Relaxed surfaces of MgGeAl2Sb4 (I-42m)

Miller indices refer to the conventional cell with roughly a = 6.3 Å, c = 12.2 Å. A slab's termination, or an adsorbate's site, needn't be the most stable one. Unless it was free, the lattice is the bulk crystal's, which may come from another functional.

A (110) slab (6 Al, 3 Ge, 3 Mg and 12 Sb atoms), relaxed in r2SCAN+rVV10 with the first 8 atoms held:
24
Lattice="7.5597 0 0 -2.3667 7.1797 0 0 0 25.4821" pbc="T T F"
Sb 3.866 2.672 11.59
Al 3.78 0 11.676
Al -1.183 3.59 11.676
Sb -1.097 6.262 11.762
Ge 0 0 13.892
Sb -0.022 2.643 13.892
Mg 2.597 3.59 13.892
Sb 2.676 6.373 13.892
Sb -1.168 6.313 6.716
Sb 3.699 2.792 7.17
Al 3.357 0.161 7.771
Al 6.091 3.941 7.771
Mg -2.205 7.063 9.262
Ge 2.584 3.599 9.447
Sb 0.092 2.694 9.5
Sb 2.663 6.249 9.5
Sb -1.08 6.249 16.004
Al -1.141 3.577 16.148
Al 1.439 7.144 16.148
Sb 3.889 2.655 16.25
Mg 7.174 0.279 17.846
Ge 2.208 3.871 17.808
Sb -0.093 2.978 18.536
Sb 2.335 6.336 18.536

A (102) slab (10 Al, 5 Ge, 5 Mg and 20 Sb atoms), relaxed in r2SCAN+rVV10:
40
Lattice="6.2656 0 0 0 17.5247 0 0 0 23.2156" pbc="T T F"
Sb 1.767 8.637 6.828
Sb 1.289 4.416 6.877
Sb 1.377 17.181 7.005
Sb 1.535 12.866 7.156
Mg 2.708 2.09 7.515
Al 2.784 6.349 7.76
Al 2.8 15.126 7.839
Ge 2.837 10.715 7.862
Sb 4.873 2.005 9.305
Al 0.238 4.16 9.302
Mg 0.23 8.54 9.262
Ge 0.109 17.346 9.311
Sb 4.836 6.276 9.435
Al 0.094 12.916 9.449
Sb 4.891 15.139 9.409
Sb 4.791 10.761 9.565
Al 3.256 1.986 11.442
Sb 1.583 17.396 11.537
Sb 1.728 4.176 11.556
Ge 3.304 6.324 11.608
Mg 3.16 15.086 11.608
Sb 1.728 8.472 11.659
Sb 1.583 12.777 11.679
Al 3.256 10.661 11.774
Sb 4.791 1.887 13.651
Sb 4.836 6.372 13.781
Sb 4.891 15.033 13.807
Al 0.094 17.256 13.766
Al 0.238 8.488 13.913
Sb 4.873 10.643 13.91
Ge 0.109 12.826 13.905
Mg 0.23 4.107 13.954
Ge 2.837 1.933 15.353
Al 2.8 15.046 15.377
Al 2.784 6.298 15.456
Mg 2.708 10.557 15.701
Sb 1.535 17.306 16.06
Sb 1.377 12.992 16.21
Sb 1.289 8.231 16.338
Sb 1.767 4.01 16.387

A (001) slab (12 Al, 6 Ge, 6 Mg and 24 Sb atoms), relaxed in r2SCAN+rVV10 with the first 24 atoms held:
48
Lattice="6.2656 0 0 0 12.5313 0 0 0 31.1295" pbc="T T F"
Sb 1.506 1.506 11.719
Sb 4.76 4.76 11.719
Sb 1.506 7.771 11.719
Sb 4.76 11.026 11.719
Ge 0 0 13.285
Mg 3.133 3.133 13.285
Ge 0 6.266 13.285
Mg 3.133 9.398 13.285
Sb 4.76 1.506 14.852
Sb 1.506 4.76 14.852
Sb 4.76 7.771 14.852
Sb 1.506 11.026 14.852
Al 3.133 0 16.348
Al 0 3.133 16.348
Al 3.133 6.266 16.348
Al 0 9.398 16.348
Sb 1.627 1.627 17.844
Sb 4.638 4.638 17.844
Sb 1.627 7.893 17.844
Sb 4.638 10.904 17.844
Mg 0 0 19.411
Ge 3.133 3.133 19.411
Mg 0 6.266 19.411
Ge 3.133 9.398 19.411
Ge 3.151 9.406 6.949
Mg 5.04 11.211 7.82
Mg 1.301 7.585 7.902
Ge 4.052 4.022 7.96
Sb 4.595 1.51 8.599
Sb 1.608 4.721 8.583
Sb 4.732 7.913 8.647
Sb 1.538 10.855 8.66
Al 6.257 3.095 10.138
Al 3.217 6.279 10.201
Al 3.031 12.521 10.203
Al 6.255 9.39 10.289
Sb 4.608 1.657 20.986
Sb 1.657 4.609 20.986
Sb 4.609 7.923 20.986
Sb 1.657 10.874 20.986
Al 3.133 0 22.499
Al 0.001 3.132 22.498
Al 3.133 6.266 22.498
Al 0 9.399 22.499
Sb 1.001 1.001 23.856
Sb 5.266 5.265 23.852
Sb 1.002 7.267 23.855
Sb 5.264 11.53 23.856

A (103) slab (12 Al, 6 Ge, 6 Mg and 24 Sb atoms), relaxed in r2SCAN+rVV10 with the first 18 atoms held:
48
Lattice="6.2656 0 0 0 22.4367 0 0 0 24.5834" pbc="T T F"
Ge 3.133 9.314 10.581
Ge 0 20.532 10.581
Sb 4.76 0.212 11.072
Sb 1.627 11.431 11.072
Al 0 2.392 11.436
Al 3.133 13.611 11.436
Sb 4.638 4.47 11.868
Sb 1.506 15.689 11.868
Mg 0 6.689 12.292
Mg 3.133 17.907 12.292
Sb 4.638 8.908 12.716
Sb 1.506 20.126 12.716
Al 0 10.986 13.147
Al 3.133 22.204 13.147
Sb 1.627 1.948 13.512
Sb 4.76 13.166 13.512
Ge 3.133 4.065 14.002
Ge 0 15.283 14.002
Sb 4.589 5.416 7.503
Sb 2.17 16.028 7.853
Ge 5.293 2.996 8.227
Sb 4.309 9.674 8.232
Sb 1.306 20.687 8.249
Al 5.81 7.517 8.571
Al 2.763 18.499 8.693
Mg 2.9 0.447 9.011
Sb 1.464 2.881 9.212
Mg 5.726 11.843 9.214
Sb 4.309 14.425 9.158
Al 3.087 4.973 9.685
Al 0.102 16.094 9.669
Sb 1.628 7.178 10.112
Sb 4.925 18.317 10.152
Sb 1.792 6.28 14.431
Sb 4.761 17.419 14.472
Al 3.234 8.502 14.914
Al 6.22 19.624 14.898
Sb 1.176 10.171 15.426
Mg 2.593 12.753 15.369
Sb 4.597 21.716 15.371
Mg 6.033 1.713 15.572
Al 5.895 6.097 15.89
Al 2.677 17.08 16.013
Sb 4.439 3.909 16.334
Sb 1.176 14.922 16.352
Ge 2.16 21.601 16.357
Sb 5.303 8.569 16.731
Sb 1.456 19.181 17.08

A (211) slab (8 Al, 4 Ge, 4 Mg and 16 Sb atoms), relaxed in r2SCAN+rVV10 with the first 12 atoms held:
32
Lattice="7.5597 0 0 -0.2299 11.6453 0 0 0 24.8331" pbc="T T F"
Al 6.147 5.797 10.574
Sb 3.636 6.613 11.003
Mg 4.963 1.634 11.257
Sb 2.345 2.51 11.617
Al 3.55 9.117 11.94
Sb 1.04 9.999 12.21
Ge 2.367 4.954 12.623
Sb 7.409 5.701 12.93
Al 1.183 0.792 13.306
Sb 6.233 1.608 13.735
Mg 7.33 8.274 13.989
Sb 4.712 9.149 14.349
Sb 2.29 3.87 7.284
Sb 0.804 11.555 8.017
Ge 4.253 2.508 8.136
Al 3.58 0.124 8.596
Sb 7.053 7.464 8.675
Mg 1.972 6.215 8.805
Al 1.147 2.341 9.179
Sb 6.266 3.396 9.453
Ge -0.086 9.804 9.814
Sb 4.954 10.62 10.274
Al 6.201 4.038 14.831
Sb 3.597 5.033 15.005
Ge 4.794 11.609 15.356
Al 2.946 7.608 15.543
Sb 2.548 0.792 15.647
Mg 1.777 3.382 16.382
Sb 0.713 8.083 16.748
Al 0.645 10.697 16.654
Sb 6.768 3.363 17.396
Sb 6.343 0.466 17.619
